Relaxed structures from a DFT study of a Si vacancy near the interface of SiO2 on 4H-SiC(11-20)

They can include metastable forms and reference structures, such as a clean host or a free molecule. Learned potentials proposed many of the starting structures, and made any amorphous part.

A periodic cell (C80H4O57Si105, charge +2), relaxed in r2SCAN:
246
Lattice="10.6618 0 0 0 10.0772 0 0.455 0.5969 26.1351" pbc="T T T"
Si 2.811 0.194 0.605
C 2.805 2.109 0.58
C 8.1 2.101 0.558
C 4.496 7.082 0.649
Si 6.249 7.616 0.64
Si 0.993 2.665 0.748
Si 4.537 5.188 0.695
C 6.441 9.504 0.683
Si 8.153 0.179 0.758
Si 6.325 2.729 0.767
C 0.889 4.58 0.784
C 6.322 4.63 0.798
C 1.097 9.553 0.763
Si 9.887 5.428 0.855
Si 1.199 7.727 0.907
C 9.967 7.371 0.98
Si 8.987 2.752 2.139
Si 0.175 0.207 2.236
Si 5.441 0.161 2.168
C 5.446 2.045 2.245
Si 3.678 2.683 2.175
C 3.669 4.565 2.224
Si 3.703 7.738 2.244
C 3.673 9.637 2.185
C 0.088 2.086 2.255
C 8.953 4.687 2.269
Si 1.902 5.181 2.276
Si 7.161 5.248 2.319
C 9.527 7.984 2.271
C 9.099 9.453 2.26
C 1.979 7.055 2.368
C 9.847 7.265 3.576
C 2.781 2.088 3.729
C 8.13 2.062 3.691
C 6.383 9.578 3.677
Si 8.159 0.148 3.764
Si 2.815 0.202 3.751
Si 0.997 2.71 3.795
Si 6.343 2.67 3.77
C 0.989 4.602 3.795
C 6.317 4.579 3.815
Si 4.539 5.193 3.783
Si 9.889 5.274 3.759
C 4.578 7.094 3.758
Si 6.318 7.703 3.775
Si 1.07 7.777 3.807
C 1.047 9.648 3.765
Si 0.143 0.199 5.323
Si 5.47 0.164 5.289
C 0.126 2.084 5.317
C 5.462 2.06 5.295
Si 3.674 2.693 5.294
Si 9.018 2.708 5.278
C 3.666 4.584 5.31
C 9.015 4.622 5.29
Si 1.891 5.214 5.337
Si 7.233 5.21 5.336
C 1.895 7.114 5.328
C 7.258 7.104 5.254
Si 3.683 7.742 5.312
Si 9.015 7.788 5.263
C 3.695 9.626 5.279
C 9.021 9.653 5.305
Si 2.802 0.185 6.845
Si 8.13 0.198 6.85
C 2.793 2.076 6.825
C 8.127 2.093 6.818
Si 9.904 5.227 6.85
C 4.577 7.112 6.822
C 9.905 7.125 6.786
Si 6.349 7.743 6.836
C 1.024 9.634 6.842
C 6.358 9.626 6.816
Si 1.016 2.704 6.87
Si 6.346 2.697 6.854
C 1.013 4.592 6.86
C 6.345 4.587 6.851
Si 4.568 5.215 6.855
Si 1.019 7.749 6.869
C 5.46 2.075 8.381
C 10.788 2.082 8.398
Si 3.681 2.698 8.381
Si 9.015 2.709 8.386
C 3.686 4.587 8.382
C 9.018 4.597 8.373
Si 1.911 5.221 8.407
Si 7.242 5.218 8.396
C 1.913 7.117 8.383
C 7.247 7.114 8.351
Si 3.69 7.738 8.38
Si 9.02 7.747 8.365
C 3.687 9.625 8.369
C 9.015 9.635 8.369
Si 5.46 10.259 8.383
Si 10.793 10.267 8.399
C 2.789 2.071 9.9
C 8.122 2.079 9.913
Si 6.346 2.699 9.942
C 1.028 4.59 9.936
C 6.359 4.588 9.925
Si 4.583 5.215 9.932
Si 9.915 5.223 9.921
C 4.589 7.109 9.891
C 9.918 7.119 9.893
Si 1.03 7.744 9.933
Si 6.363 7.741 9.912
C 1.014 9.635 9.926
C 6.348 9.629 9.909
Si 2.793 10.256 9.925
Si 8.125 10.261 9.923
Si 1.015 2.703 9.958
Si 3.671 2.691 11.443
C 9.035 4.592 11.447
C 7.278 7.116 11.431
Si 3.703 7.724 11.436
C 9.009 9.634 11.448
C 5.448 2.078 11.476
C 10.776 2.092 11.509
Si 9.006 2.704 11.466
C 3.697 4.574 11.46
Si 1.93 5.222 11.484
Si 7.257 5.218 11.468
C 1.927 7.116 11.453
Si 9.049 7.747 11.454
C 3.68 9.614 11.453
Si 5.444 10.263 11.463
Si 10.784 10.27 11.483
C 2.74 2.046 12.917
C 4.649 7.046 12.901
C 8.088 2.058 12.99
Si 6.335 2.698 13.044
C 6.38 4.581 13.018
Si 4.599 5.169 13.015
Si 9.952 5.241 12.975
C 9.953 7.124 12.993
Si 6.384 7.749 12.959
Si 1.074 7.754 13.018
C 1.001 9.63 13.011
C 6.307 9.639 12.989
Si 2.768 10.243 13
Si 8.085 10.238 12.992
Si 1.022 2.736 13.072
C 1.083 4.633 13.05
Si 8.976 2.74 14.447
Si 3.86 7.688 14.41
Si 3.571 2.601 14.45
C 9.039 4.619 14.479
Si 7.29 5.308 14.503
C 2.075 7.215 14.536
C 7.264 7.168 14.502
Si 9.022 7.71 14.531
C 3.724 9.53 14.489
C 8.99 9.566 14.468
Si 10.699 10.227 14.522
C 5.361 2.046 14.571
C 10.722 2.045 14.593
C 3.727 4.506 14.6
Si 1.994 5.335 14.611
Si 5.453 10.228 14.594
H 8.496 9.941 15.373
H 2.867 2.081 15.637
O 4.764 7.264 15.741
O 0.961 5.057 15.834
O 9.706 6.929 15.85
O 3.063 9.483 15.815
O 6.206 9.467 15.845
O 5.473 2.698 15.884
O 6.439 5.013 15.864
Si 10.016 5.317 15.925
O 0.561 9.473 15.871
O 8.445 2.343 15.963
O 0.334 2.435 16.001
Si 4.993 4.289 16.004
Si 6.301 7.82 15.987
Si 1.784 8.414 15.972
Si 9.675 2.803 16.95
O 9.595 4.424 17.225
O 6.954 7.478 17.442
O 1.659 7.611 17.358
O 4.377 4.607 17.452
O 9.666 2.049 18.346
Si 7.183 8.089 18.94
Si 4.57 4.252 19.006
Si 1.747 7.762 18.959
O 8.638 8.815 19.028
O 3.331 7.986 19.23
O 5.882 9.032 19.171
O 4.02 2.781 19.301
O 6.132 4.294 19.401
O 0.66 8.885 19.408
O 3.711 10.393 19.622
O 1.41 6.43 19.831
Si 9.319 2.08 19.917
O 3.768 5.282 19.935
Si 4.421 8.991 19.854
Si 9.863 9.176 20.044
Si 3.308 1.709 20.241
O 7.77 2.409 20.189
O 7.201 7.051 20.184
O 1.718 1.965 20.256
O 9.704 0.635 20.486
O 10.168 3.183 20.738
Si 6.888 3.657 20.678
Si 2.469 5.672 20.8
Si 0.993 2.957 21.299
O 1.751 4.374 21.429
O 7.744 4.826 21.385
O 4.61 8.623 21.423
O 9.766 8.391 21.463
Si 7.181 6.315 21.618
O 3.721 1.738 21.809
O 5.84 3.188 21.801
O 3.014 6.586 22.036
O 5.668 6.332 22.217
Si 4.408 7.338 22.373
Si 4.992 2.163 22.679
O 0.995 2.285 22.797
O 8.116 6.961 22.792
Si 9.003 8.308 22.865
O 5.866 0.869 23.068
O 8.005 9.539 23.188
Si 7.186 0.616 23.947
O 4.388 7.875 23.911
O 8.041 2 23.975
O 4.514 2.872 24.05
O 10.03 3.782 24.087
O 10.102 8.225 24.087
Si 0.849 3.13 24.152
O 2.198 4.038 24.354
O 7.627 4.56 24.486
Si 8.644 3.271 24.753
Si 3.62 3.673 25.098
Si 3.916 8.366 25.343
O 6.496 10.373 25.442
O 4.302 5.103 25.511
Si 7.799 5.82 25.505
O 7.456 7.455 25.52
Si 10.272 9.024 25.461
O 3.853 10.002 25.469
O 9.14 10.166 25.526
O 0.75 2.449 25.635
O 0.962 9.959 25.553
H 6.024 2.903 25.721
O 9.415 5.819 25.685
O 2.42 7.761 25.706
H 1.843 5.559 26.025

A periodic cell (C80H4O57Si105, charge +2), relaxed in r2SCAN:
246
Lattice="10.6618 0 0 0 10.0772 0 0.455 0.5969 26.1351" pbc="T T T"
C 8.09 2.171 0.53
Si 2.779 0.19 0.61
C 2.79 2.11 0.581
Si 6.307 7.695 0.589
C 6.369 9.579 0.568
Si 8.057 0.275 0.666
Si 0.977 2.653 0.749
Si 4.559 5.213 0.712
C 4.516 7.104 0.66
Si 6.316 2.791 0.762
C 0.881 4.583 0.783
C 6.345 4.673 0.813
Si 9.865 5.426 0.833
C 1.057 9.557 0.757
C 9.839 7.361 0.932
Si 1.094 7.739 0.952
C 8.804 7.986 1.827
Si 5.419 0.187 2.14
Si 9.009 2.745 2.143
C 7.469 7.261 2.145
C 8.949 9.478 2.147
Si 0.073 0.14 2.204
C 5.444 2.074 2.238
Si 3.672 2.688 2.173
C 3.672 4.574 2.232
Si 3.7 7.739 2.248
C 3.649 9.636 2.183
C 0.081 2.038 2.255
C 9.036 4.673 2.309
Si 1.898 5.17 2.276
Si 7.288 5.303 2.284
C 1.918 7.041 2.398
Si 8.103 0.148 3.721
Si 2.787 0.165 3.741
C 2.778 2.059 3.73
C 8.137 2.061 3.693
C 4.648 7.114 3.735
Si 6.427 7.783 3.722
C 6.333 9.642 3.702
Si 1 2.657 3.793
Si 6.351 2.696 3.76
C 1.034 4.562 3.822
C 6.372 4.613 3.78
Si 4.586 5.21 3.769
C 0.976 9.582 3.753
Si 9.942 5.145 3.856
Si 1.054 7.705 3.891
Si 0.137 0.165 5.318
Si 5.46 0.183 5.279
C 0.132 2.05 5.324
C 5.47 2.076 5.295
Si 3.686 2.685 5.291
Si 9.023 2.664 5.288
C 3.707 4.576 5.305
C 9.026 4.578 5.344
Si 7.247 5.205 5.329
C 7.304 7.102 5.254
Si 3.739 7.733 5.301
C 3.684 9.617 5.276
C 9.029 9.595 5.252
Si 1.939 5.188 5.36
C 1.949 7.086 5.369
Si 9.057 7.725 5.369
Si 2.808 0.168 6.843
Si 8.131 0.16 6.839
C 2.807 2.06 6.826
C 8.136 2.056 6.822
C 4.614 7.098 6.824
Si 6.384 7.732 6.84
C 1.028 9.611 6.844
C 6.359 9.615 6.808
Si 1.03 2.677 6.876
Si 6.356 2.686 6.852
C 1.04 4.565 6.874
C 6.371 4.577 6.854
Si 4.596 5.201 6.858
Si 9.932 5.19 6.89
C 9.949 7.088 6.857
Si 1.062 7.727 6.9
C 5.473 2.062 8.383
C 10.801 2.06 8.404
Si 3.695 2.683 8.383
Si 9.027 2.68 8.394
C 3.708 4.572 8.385
C 9.034 4.569 8.395
Si 1.934 5.2 8.421
Si 7.26 5.203 8.403
C 1.944 7.097 8.406
C 7.268 7.101 8.365
Si 3.719 7.723 8.384
Si 9.036 7.729 8.406
C 3.698 9.61 8.368
C 9.025 9.613 8.366
Si 5.472 10.245 8.382
Si 10.803 10.246 8.402
C 2.802 2.055 9.902
C 8.132 2.061 9.92
Si 6.357 2.684 9.945
C 1.043 4.573 9.946
C 6.374 4.574 9.931
Si 4.599 5.201 9.937
Si 9.931 5.203 9.939
C 4.608 7.094 9.898
C 9.938 7.099 9.919
Si 1.05 7.727 9.949
Si 6.379 7.726 9.922
C 1.025 9.618 9.931
C 6.358 9.614 9.911
Si 2.804 10.24 9.926
Si 8.133 10.245 9.926
Si 1.028 2.685 9.965
Si 3.681 2.678 11.446
C 7.292 7.102 11.441
Si 3.717 7.711 11.441
C 5.458 2.064 11.48
C 10.786 2.078 11.515
Si 9.016 2.688 11.473
C 3.709 4.56 11.463
C 9.046 4.576 11.46
Si 1.943 5.207 11.494
Si 7.269 5.205 11.476
C 1.942 7.101 11.467
Si 9.062 7.733 11.472
C 3.69 9.601 11.455
C 9.019 9.619 11.451
Si 5.454 10.25 11.465
Si 10.794 10.256 11.487
C 2.748 2.033 12.919
C 4.66 7.034 12.905
C 8.097 2.046 12.994
Si 6.343 2.687 13.049
C 6.39 4.57 13.023
Si 4.609 5.157 13.018
Si 9.962 5.229 12.985
C 9.964 7.112 13.007
Si 1.084 7.742 13.028
Si 6.394 7.737 12.966
C 1.009 9.618 13.016
C 6.316 9.628 12.991
Si 2.776 10.232 13.001
Si 8.094 10.226 12.996
Si 1.031 2.724 13.08
C 1.092 4.62 13.057
Si 3.866 7.678 14.412
Si 3.578 2.591 14.452
Si 8.982 2.73 14.45
C 9.046 4.609 14.486
Si 7.297 5.298 14.511
C 2.083 7.205 14.544
C 7.271 7.158 14.511
Si 9.03 7.701 14.542
C 3.731 9.52 14.489
C 8.997 9.556 14.472
Si 10.705 10.218 14.526
C 5.367 2.037 14.574
C 10.727 2.035 14.601
C 3.734 4.496 14.596
Si 2.002 5.324 14.617
Si 5.459 10.22 14.595
H 8.502 9.935 15.375
H 2.869 2.074 15.637
O 4.767 7.255 15.743
O 0.969 5.046 15.84
O 3.07 9.477 15.814
O 6.211 9.461 15.845
O 5.471 2.691 15.889
O 6.443 5.003 15.87
Si 10.024 5.308 15.933
O 9.713 6.92 15.861
O 0.568 9.465 15.874
O 8.441 2.337 15.962
O 0.329 2.422 16.013
Si 4.993 4.285 16.003
Si 6.301 7.814 15.99
Si 1.792 8.408 15.976
Si 9.665 2.797 16.956
O 9.597 4.418 17.23
O 4.349 4.621 17.431
O 1.659 7.611 17.362
O 6.934 7.479 17.451
O 9.626 2.053 18.355
Si 7.145 8.117 18.939
Si 4.537 4.279 18.99
Si 1.713 7.788 18.962
O 8.593 8.857 19.012
O 5.837 9.051 19.166
O 3.984 2.809 19.283
O 3.289 8.021 19.257
O 6.105 4.328 19.364
O 0.617 8.915 19.377
O 3.689 10.426 19.641
O 1.368 6.457 19.831
Si 9.274 2.103 19.926
O 3.73 5.311 19.911
Si 4.388 9.019 19.875
Si 9.824 9.207 20.023
Si 3.267 1.747 20.232
O 1.675 1.993 20.235
O 7.725 2.438 20.198
O 7.163 7.087 20.184
O 9.662 0.658 20.494
O 10.128 3.208 20.74
Si 6.849 3.703 20.657
Si 2.435 5.695 20.788
Si 0.957 2.981 21.291
O 1.719 4.396 21.415
O 7.713 4.863 21.365
O 9.73 8.409 21.43
O 4.578 8.649 21.444
Si 7.142 6.346 21.615
O 3.662 1.808 21.804
O 5.759 3.285 21.761
O 2.979 6.603 22.025
O 5.633 6.361 22.223
Si 4.366 7.357 22.387
Si 4.954 2.23 22.644
O 0.971 2.311 22.789
O 8.083 7.001 22.771
Si 8.958 8.35 22.828
O 5.874 0.946 22.94
O 7.981 9.594 23.158
Si 7.156 0.701 23.873
O 8.049 2.066 23.917
O 4.305 7.866 23.931
O 10.079 8.263 24.033
O 4.513 2.886 24.052
Si 0.841 3.162 24.142
O 10.032 3.837 24.068
O 2.202 4.052 24.353
O 7.587 4.608 24.437
Si 8.628 3.342 24.709
Si 3.622 3.686 25.106
O 6.424 10.542 25.347
O 7.406 7.479 25.422
Si 3.873 8.353 25.381
Si 10.254 9.073 25.392
O 4.312 5.11 25.534
Si 7.754 5.857 25.474
O 0.959 9.96 25.536
O 3.813 9.992 25.481
O 9.136 10.224 25.487
O 0.732 2.466 25.618
H 6.014 2.969 25.72
O 9.363 5.761 25.699
O 2.374 7.759 25.78
H 1.864 5.548 26.036

A periodic cell (C80H4O57Si105, charge +1, net moment 1 μB), relaxed in r2SCAN:
246
Lattice="10.6618 0 0 0 10.0772 0 0.455 0.5969 26.1351" pbc="T T T"
Si 2.795 0.193 0.609
C 2.8 2.114 0.582
C 8.095 2.1 0.56
Si 4.53 5.191 0.701
C 4.498 7.083 0.654
Si 6.26 7.601 0.666
C 6.437 9.495 0.688
Si 8.15 0.17 0.776
Si 0.989 2.684 0.762
Si 6.322 2.724 0.776
C 0.881 4.592 0.784
C 6.31 4.622 0.806
Si 9.873 5.453 0.842
C 1.087 9.557 0.763
C 9.984 7.351 0.939
Si 1.171 7.722 0.908
Si 8.991 2.764 2.14
Si 0.153 0.208 2.238
Si 5.436 0.156 2.169
Si 3.674 2.685 2.178
C 3.661 4.567 2.228
Si 3.692 7.738 2.247
C 3.668 9.639 2.187
C 5.442 2.042 2.252
C 0.095 2.101 2.261
C 8.95 4.7 2.271
Si 1.89 5.195 2.279
Si 7.159 5.256 2.32
C 9.479 7.977 2.274
C 9.106 9.502 2.257
C 1.977 7.063 2.371
C 9.884 7.253 3.62
Si 2.805 0.199 3.75
Si 8.162 0.152 3.742
C 2.78 2.089 3.733
C 8.128 2.07 3.695
C 6.379 9.576 3.681
Si 0.994 2.719 3.793
Si 6.344 2.672 3.77
C 0.984 4.608 3.803
C 6.313 4.58 3.817
Si 4.536 5.197 3.782
Si 9.88 5.298 3.767
C 4.579 7.096 3.761
Si 6.323 7.7 3.765
Si 1.043 7.77 3.813
C 1.046 9.652 3.771
Si 9.024 7.774 5.248
Si 0.141 0.195 5.312
Si 5.47 0.159 5.282
C 0.124 2.084 5.319
C 5.462 2.058 5.298
Si 3.675 2.692 5.289
Si 9.016 2.709 5.276
C 3.666 4.582 5.313
C 9.012 4.614 5.298
Si 1.892 5.223 5.334
Si 7.234 5.21 5.333
C 1.909 7.118 5.335
C 7.256 7.104 5.256
Si 3.684 7.741 5.312
C 3.695 9.626 5.281
C 9.018 9.649 5.299
Si 2.8 0.182 6.838
Si 8.131 0.192 6.838
C 2.793 2.074 6.827
C 8.126 2.087 6.821
Si 6.347 2.693 6.849
Si 9.903 5.225 6.845
C 4.581 7.111 6.827
C 9.907 7.122 6.793
Si 6.353 7.74 6.827
C 1.022 9.633 6.844
C 6.358 9.623 6.818
Si 1.014 2.704 6.864
C 1.014 4.591 6.863
C 6.344 4.584 6.854
Si 4.568 5.215 6.851
Si 1.023 7.746 6.861
C 5.459 2.072 8.383
C 10.788 2.079 8.4
Si 3.68 2.696 8.376
Si 9.014 2.705 8.38
C 3.686 4.585 8.384
C 9.018 4.593 8.376
Si 1.91 5.219 8.402
Si 7.242 5.216 8.391
C 1.914 7.116 8.386
C 7.249 7.112 8.352
Si 3.692 7.736 8.374
Si 9.024 7.743 8.359
C 3.686 9.623 8.37
C 9.015 9.632 8.368
Si 5.461 10.255 8.376
Si 10.793 10.263 8.392
C 2.789 2.068 9.9
C 8.122 2.076 9.915
Si 6.345 2.696 9.936
C 1.028 4.588 9.938
C 6.359 4.585 9.926
Si 4.582 5.213 9.927
Si 9.915 5.22 9.916
C 4.59 7.107 9.892
C 9.919 7.116 9.895
Si 1.031 7.741 9.929
Si 6.365 7.737 9.906
C 1.014 9.632 9.927
C 6.348 9.626 9.909
Si 2.792 10.252 9.919
Si 8.126 10.257 9.916
Si 1.014 2.7 9.953
Si 3.67 2.688 11.439
C 9.035 4.589 11.448
C 7.279 7.113 11.431
Si 3.704 7.721 11.431
Si 9.05 7.744 11.45
C 9.009 9.631 11.448
C 5.447 2.074 11.477
C 10.776 2.089 11.51
Si 9.005 2.7 11.462
C 3.697 4.571 11.46
Si 1.93 5.219 11.48
Si 7.257 5.215 11.463
C 1.928 7.113 11.455
C 3.68 9.611 11.453
Si 5.445 10.259 11.457
Si 10.785 10.267 11.478
C 2.74 2.042 12.917
C 4.649 7.043 12.901
C 8.088 2.055 12.991
Si 6.334 2.694 13.04
C 6.38 4.578 13.017
Si 4.599 5.166 13.011
Si 9.951 5.238 12.971
C 9.954 7.121 12.994
Si 6.385 7.746 12.954
Si 1.075 7.751 13.014
C 1.001 9.627 13.011
C 6.307 9.636 12.988
Si 2.768 10.239 12.996
Si 8.086 10.234 12.988
Si 1.022 2.733 13.068
C 1.083 4.629 13.05
Si 3.571 2.598 14.447
Si 8.976 2.736 14.444
Si 3.861 7.685 14.407
C 9.039 4.616 14.477
Si 7.289 5.306 14.499
C 2.076 7.212 14.536
C 7.264 7.165 14.5
Si 9.023 7.708 14.527
C 3.724 9.527 14.488
C 8.99 9.563 14.466
Si 10.699 10.223 14.518
C 5.36 2.043 14.569
C 10.721 2.042 14.591
C 3.728 4.503 14.599
Si 1.994 5.332 14.607
Si 5.453 10.224 14.59
H 8.496 9.939 15.37
H 2.869 2.08 15.636
O 4.764 7.263 15.741
O 0.961 5.056 15.832
O 9.706 6.927 15.849
O 3.063 9.48 15.814
O 6.205 9.465 15.843
O 5.474 2.695 15.883
O 6.44 5.01 15.863
Si 10.016 5.315 15.921
O 0.561 9.471 15.87
O 8.445 2.342 15.963
O 0.334 2.432 16.001
Si 4.994 4.286 16.002
Si 6.303 7.817 15.984
Si 1.784 8.411 15.97
Si 9.676 2.802 16.949
O 9.596 4.424 17.223
O 4.379 4.606 17.45
O 6.957 7.475 17.439
O 1.657 7.61 17.358
O 9.666 2.051 18.346
Si 7.185 8.084 18.939
Si 4.569 4.264 19.009
Si 1.744 7.77 18.959
O 8.635 8.819 19.025
O 3.324 8.014 19.223
O 5.884 9.025 19.168
O 3.982 2.812 19.317
O 6.133 4.279 19.394
O 0.652 8.887 19.402
O 3.748 10.417 19.616
O 1.419 6.437 19.832
Si 9.326 2.086 19.92
O 3.789 5.323 19.922
Si 4.426 9 19.857
Si 9.858 9.177 20.048
O 7.777 2.413 20.192
O 7.205 7.042 20.177
Si 3.309 1.714 20.256
O 1.714 1.937 20.271
O 9.705 0.638 20.483
O 10.182 3.189 20.731
Si 6.886 3.654 20.683
Si 2.485 5.679 20.798
Si 1.002 2.952 21.306
O 1.782 4.362 21.399
O 7.739 4.827 21.382
O 4.606 8.627 21.422
O 9.761 8.393 21.46
Si 7.183 6.318 21.621
O 3.724 1.736 21.82
O 5.832 3.181 21.794
O 3.019 6.59 22.038
O 5.668 6.341 22.21
Si 4.41 7.348 22.387
Si 4.995 2.162 22.696
O 1.001 2.293 22.801
O 8.122 6.964 22.783
Si 9.004 8.315 22.873
O 5.869 0.87 23.078
O 7.994 9.539 23.175
O 4.395 7.889 23.915
Si 7.188 0.609 23.968
O 8.034 1.996 23.981
O 4.512 2.888 24.051
O 10.014 3.765 24.065
O 10.106 8.236 24.078
Si 0.84 3.136 24.163
O 2.196 4.041 24.345
O 7.605 4.55 24.481
Si 8.636 3.27 24.766
Si 3.612 3.678 25.108
Si 3.92 8.376 25.357
O 6.486 10.351 25.445
O 4.295 5.109 25.512
Si 7.789 5.802 25.515
O 7.46 7.44 25.534
Si 10.267 9.01 25.48
O 3.855 10.013 25.471
O 9.119 10.148 25.532
O 0.742 2.471 25.645
O 0.94 9.982 25.553
H 6.016 2.893 25.734
O 9.4 5.753 25.682
O 2.431 7.775 25.706
H 1.842 5.579 26.032

A periodic cell (C80H4O57Si105, charge +1, net moment 1 μB), relaxed in r2SCAN:
246
Lattice="10.6618 0 0 0 10.0772 0 0.455 0.5969 26.1351" pbc="T T T"
C 8.099 2.144 0.501
Si 2.823 0.173 0.606
C 2.822 2.094 0.578
C 4.558 7.093 0.645
C 10.149 7.205 0.567
Si 6.352 7.64 0.631
C 6.435 9.53 0.588
Si 8.123 0.24 0.666
Si 4.572 5.2 0.711
C 1.103 9.523 0.723
Si 1.014 2.653 0.758
Si 6.324 2.728 0.753
C 0.914 4.55 0.787
C 6.33 4.592 0.805
Si 9.895 5.392 0.816
Si 1.223 7.671 0.84
Si 9.018 2.731 2.128
Si 0.153 0.151 2.202
Si 5.457 0.152 2.151
Si 3.698 2.675 2.177
C 3.685 4.559 2.237
C 7.038 7.042 2.234
Si 3.732 7.718 2.24
C 3.684 9.621 2.187
C 9.02 9.844 2.202
C 5.464 2.039 2.25
C 0.123 2.058 2.254
C 9.016 4.644 2.289
Si 1.91 5.165 2.282
Si 7.23 5.207 2.312
C 1.992 7.038 2.351
Si 2.811 0.168 3.741
C 2.8 2.056 3.737
C 8.13 2.086 3.719
C 6.353 9.619 3.729
Si 8.121 0.175 3.762
Si 1.017 2.669 3.79
Si 6.345 2.673 3.782
C 1.025 4.545 3.817
C 6.339 4.557 3.823
Si 4.572 5.198 3.782
Si 9.915 5.185 3.829
C 4.595 7.099 3.786
Si 1.061 7.729 3.803
Si 6.366 7.744 3.789
C 1.035 9.609 3.755
C 10.03 7.028 3.983
Si 0.133 0.161 5.301
Si 5.46 0.166 5.29
C 0.127 2.05 5.324
C 5.46 2.054 5.32
Si 3.682 2.68 5.292
Si 9.013 2.678 5.297
C 3.684 4.569 5.322
C 9.009 4.558 5.347
Si 1.911 5.197 5.338
Si 7.238 5.197 5.338
C 7.246 7.097 5.321
Si 3.698 7.725 5.317
Si 9.005 7.74 5.33
C 3.687 9.611 5.295
C 9.01 9.622 5.302
C 1.929 7.094 5.354
Si 2.794 0.164 6.837
Si 8.122 0.168 6.846
C 2.791 2.058 6.837
C 8.121 2.057 6.845
C 6.347 9.61 6.838
Si 1.013 2.681 6.862
Si 6.345 2.682 6.858
C 1.017 4.57 6.875
C 6.348 4.57 6.874
Si 4.574 5.201 6.858
Si 9.905 5.202 6.868
C 4.581 7.096 6.852
C 9.907 7.099 6.874
Si 1.022 7.723 6.868
Si 6.353 7.723 6.853
C 1.016 9.61 6.85
C 5.453 2.058 8.4
C 10.783 2.061 8.41
Si 3.675 2.682 8.377
Si 9.008 2.685 8.388
C 3.684 4.57 8.397
C 9.015 4.572 8.404
Si 1.91 5.204 8.406
Si 7.242 5.205 8.401
C 1.913 7.099 8.404
C 7.244 7.099 8.392
Si 3.688 7.721 8.382
Si 9.016 7.727 8.402
C 3.679 9.609 8.383
C 9.009 9.614 8.389
Si 5.455 10.241 8.382
Si 10.786 10.244 8.392
C 2.78 2.055 9.91
C 8.114 2.061 9.934
Si 6.34 2.685 9.937
C 6.353 4.571 9.944
Si 4.578 5.202 9.93
Si 9.912 5.206 9.93
C 4.585 7.095 9.911
C 9.917 7.1 9.933
Si 1.027 7.727 9.937
Si 6.359 7.724 9.923
C 1.008 9.619 9.938
C 6.341 9.613 9.928
Si 2.785 10.239 9.921
Si 8.118 10.243 9.925
Si 1.006 2.688 9.952
C 1.023 4.574 9.951
Si 3.659 2.68 11.434
Si 3.698 7.711 11.438
C 5.435 2.061 11.489
C 10.767 2.078 11.523
Si 8.995 2.691 11.468
C 3.69 4.561 11.471
C 9.029 4.576 11.469
Si 1.923 5.21 11.484
Si 7.254 5.205 11.469
C 1.924 7.103 11.469
C 7.275 7.1 11.453
Si 9.047 7.733 11.471
C 3.673 9.601 11.466
C 9.003 9.62 11.465
Si 5.438 10.244 11.463
Si 10.779 10.256 11.482
C 2.733 2.034 12.924
C 4.645 7.037 12.914
C 8.071 2.042 13.014
Si 6.323 2.69 13.022
C 6.37 4.564 13.032
Si 4.593 5.16 13.01
Si 9.946 5.232 12.984
C 9.95 7.114 13.017
Si 1.07 7.745 13.021
Si 6.384 7.731 12.966
C 0.995 9.621 13.021
C 6.304 9.624 12.999
Si 2.761 10.232 12.997
Si 8.085 10.222 13
Si 1.007 2.729 13.071
C 1.078 4.623 13.061
Si 3.541 2.61 14.446
Si 3.863 7.673 14.419
Si 8.968 2.733 14.46
C 9.036 4.61 14.492
Si 7.289 5.294 14.509
C 2.076 7.216 14.544
C 7.258 7.152 14.515
Si 9.019 7.7 14.545
C 3.713 9.533 14.504
C 8.984 9.556 14.483
Si 10.695 10.217 14.527
C 5.349 2.027 14.611
C 10.715 2.037 14.598
C 3.721 4.499 14.602
Si 1.984 5.332 14.611
Si 5.471 10.201 14.597
H 8.497 9.935 15.39
H 2.869 2.085 15.65
O 0.959 5.061 15.841
O 4.758 7.253 15.753
O 3.06 9.487 15.814
O 5.487 2.685 15.869
O 6.436 4.981 15.87
Si 10.012 5.314 15.937
O 9.701 6.925 15.868
O 0.562 9.473 15.88
O 6.203 9.451 15.856
O 8.444 2.338 15.978
O 0.331 2.436 15.999
Si 4.974 4.301 16.006
Si 6.301 7.802 15.997
Si 1.778 8.409 15.982
Si 9.678 2.803 16.963
O 9.595 4.423 17.234
O 4.344 4.605 17.437
O 6.95 7.46 17.44
O 1.66 7.596 17.355
O 9.681 2.056 18.355
Si 7.177 8.128 18.921
O 8.616 8.888 18.944
Si 4.552 4.282 19.007
Si 1.736 7.801 18.96
O 5.864 9.061 19.119
O 3.319 8.04 19.201
O 4.007 2.811 19.285
O 0.639 8.937 19.336
O 6.122 4.334 19.355
O 3.712 10.434 19.617
Si 4.418 9.028 19.842
Si 9.313 2.113 19.928
O 3.741 5.327 19.902
O 1.402 6.491 19.858
Si 9.838 9.216 19.983
Si 3.299 1.746 20.245
O 1.71 2.005 20.242
O 7.76 2.454 20.152
O 7.215 7.099 20.155
O 9.687 0.66 20.476
Si 6.88 3.705 20.648
O 10.168 3.212 20.74
Si 2.467 5.715 20.814
Si 0.994 2.986 21.311
O 7.759 4.868 21.323
O 9.717 8.382 21.35
O 1.748 4.41 21.415
O 4.624 8.646 21.395
Si 7.197 6.352 21.592
O 5.802 3.263 21.745
O 3.713 1.794 21.802
O 3.036 6.624 22.034
O 5.674 6.347 22.153
Si 4.439 7.372 22.374
Si 4.999 2.223 22.661
O 8.125 7.008 22.742
O 1.016 2.303 22.79
Si 8.997 8.367 22.789
O 5.899 0.936 22.97
O 7.996 9.594 23.097
Si 7.199 0.675 23.892
O 8.073 2.047 23.911
O 4.477 7.92 23.89
O 10.163 8.339 23.915
O 4.538 2.914 24.035
O 10.041 3.795 24.03
Si 0.855 3.148 24.157
O 2.221 4.035 24.341
O 7.589 4.583 24.417
Si 8.643 3.328 24.721
Si 3.638 3.682 25.114
Si 4.008 8.378 25.35
Si 10.329 9.034 25.357
O 6.489 10.469 25.357
O 4.314 5.109 25.528
Si 7.769 5.801 25.5
O 7.46 7.425 25.452
O 1.005 10.002 25.501
O 3.904 10.015 25.469
O 9.175 10.163 25.484
O 0.747 2.474 25.632
H 6.006 2.868 25.732
O 9.371 5.64 25.707
O 2.529 7.756 25.661
H 1.885 5.544 26.044
